Relaxed structures: R-3c AlF3(01-12) on Pnma Ca2Ge(001)

3 cells of AlF3(01-12) on 2 of Ca2Ge(001), with [2-1-10] along [010]; the film is strained by +1.6% and +0.6% in the plane and +0.2% along its normal. The learned potential PET-MAD placed the film on the substrate, for up to three pairs of terminations. DFT then relaxed up to 6 Å on each side of the interface, with the rest of the substrate held and the rest of the film rigid, and the same atoms of each slab alone.

The strained slab of R-3c AlF3(01-12) alone (36 Al and 108 F atoms), relaxed in r2SCAN+rVV10:
144
Lattice="4.8228 0 0 0 15.2309 0 0 0 34.56" pbc="T T F"
F 2.282 4.21 6.851
F 2.278 9.302 6.851
F 2.279 14.383 6.851
F 0.358 0.212 8.232
F 0.681 2.691 8.204
F 0.359 5.29 8.242
F 0.678 7.77 8.204
F 0.357 10.367 8.235
F 0.678 12.846 8.203
Al 1.797 4.149 8.439
Al 1.795 9.229 8.437
Al 1.796 14.305 8.438
Al 4.245 1.599 8.766
Al 4.244 6.678 8.766
Al 4.244 11.754 8.765
F 2.831 0.554 8.904
F 3.164 2.983 8.896
F 2.829 5.633 8.905
F 3.162 8.06 8.895
F 2.829 10.712 8.905
F 3.162 13.137 8.895
F 1.372 4.077 10.279
F 1.372 9.157 10.278
F 1.378 14.224 10.279
F 4.764 1.541 10.417
F 4.764 6.614 10.417
F 4.763 11.695 10.417
F 2.826 2.525 11.736
F 3.244 5.071 11.738
F 2.824 7.601 11.747
F 3.241 10.152 11.75
F 2.825 12.677 11.743
F 3.24 15.228 11.741
Al 1.821 4 12.037
Al 1.819 9.077 12.038
Al 1.821 14.152 12.038
Al 4.235 1.46 12.118
Al 4.234 6.536 12.119
Al 4.237 11.615 12.12
F 0.828 0.385 12.418
F 0.406 2.939 12.411
F 0.825 5.461 12.417
F 0.407 8.013 12.418
F 0.828 10.539 12.425
F 0.408 13.092 12.422
F 3.751 1.381 13.819
F 2.272 3.919 13.819
F 3.751 6.458 13.819
F 2.272 8.996 13.819
F 3.751 11.535 13.819
F 2.272 14.073 13.819
F 0.824 2.331 15.217
F 0.372 4.869 15.217
F 0.824 7.408 15.217
F 0.372 9.946 15.217
F 0.824 12.485 15.217
F 0.372 15.023 15.217
Al 4.216 1.279 15.55
Al 1.805 3.818 15.55
Al 4.216 6.356 15.55
Al 1.805 8.895 15.55
Al 4.216 11.433 15.55
Al 1.805 13.972 15.55
F 2.783 0.23 15.882
F 3.237 2.767 15.883
F 2.783 5.307 15.882
F 3.237 7.844 15.883
F 2.783 10.384 15.882
F 3.237 12.921 15.883
F 4.683 1.18 17.282
F 1.339 3.719 17.282
F 4.683 6.257 17.282
F 1.339 8.796 17.282
F 4.683 11.334 17.282
F 1.339 13.873 17.282
F 2.784 2.129 18.68
F 3.235 4.669 18.68
F 2.784 7.206 18.68
F 3.235 9.746 18.68
F 2.784 12.283 18.68
F 3.235 14.823 18.68
Al 4.216 1.079 19.013
Al 1.805 3.617 19.013
Al 4.216 6.156 19.013
Al 1.805 8.694 19.013
Al 4.216 11.233 19.013
Al 1.805 13.771 19.013
F 0.826 0.028 19.346
F 0.371 2.568 19.345
F 0.826 5.105 19.346
F 0.371 7.645 19.345
F 0.826 10.182 19.346
F 0.371 12.722 19.345
F 3.751 0.979 20.745
F 2.272 3.518 20.745
F 3.751 6.056 20.745
F 2.272 8.595 20.745
F 3.751 11.133 20.745
F 2.272 13.671 20.745
F 0.824 1.929 22.143
F 0.372 4.467 22.143
F 0.824 7.006 22.143
F 0.372 9.544 22.143
F 0.824 12.083 22.143
F 0.372 14.621 22.143
Al 1.808 3.416 22.443
Al 1.808 8.493 22.443
Al 1.808 13.57 22.443
Al 4.224 0.874 22.521
Al 4.224 5.951 22.521
Al 4.224 11.028 22.521
F 3.226 2.357 22.823
F 2.79 4.89 22.822
F 3.226 7.434 22.823
F 2.79 9.967 22.822
F 3.226 12.511 22.823
F 2.79 15.044 22.822
F 1.284 3.326 24.147
F 1.284 8.403 24.147
F 1.284 13.48 24.147
F 4.662 0.796 24.286
F 4.662 5.873 24.286
F 4.662 10.95 24.286
F 2.877 1.882 25.699
F 3.228 4.306 25.659
F 2.877 6.959 25.699
F 3.228 9.383 25.659
F 2.877 12.036 25.699
F 3.228 14.46 25.659
Al 1.802 3.274 25.799
Al 1.802 8.351 25.799
Al 1.802 13.428 25.799
Al 4.251 0.718 26.142
Al 4.251 5.795 26.142
Al 4.251 10.872 26.142
F 0.882 4.675 26.331
F 0.882 9.752 26.331
F 0.882 14.829 26.331
F 0.535 2.188 26.369
F 0.535 7.265 26.369
F 0.535 12.342 26.369
F 3.758 0.62 27.734
F 3.758 5.697 27.734
F 3.758 10.774 27.734
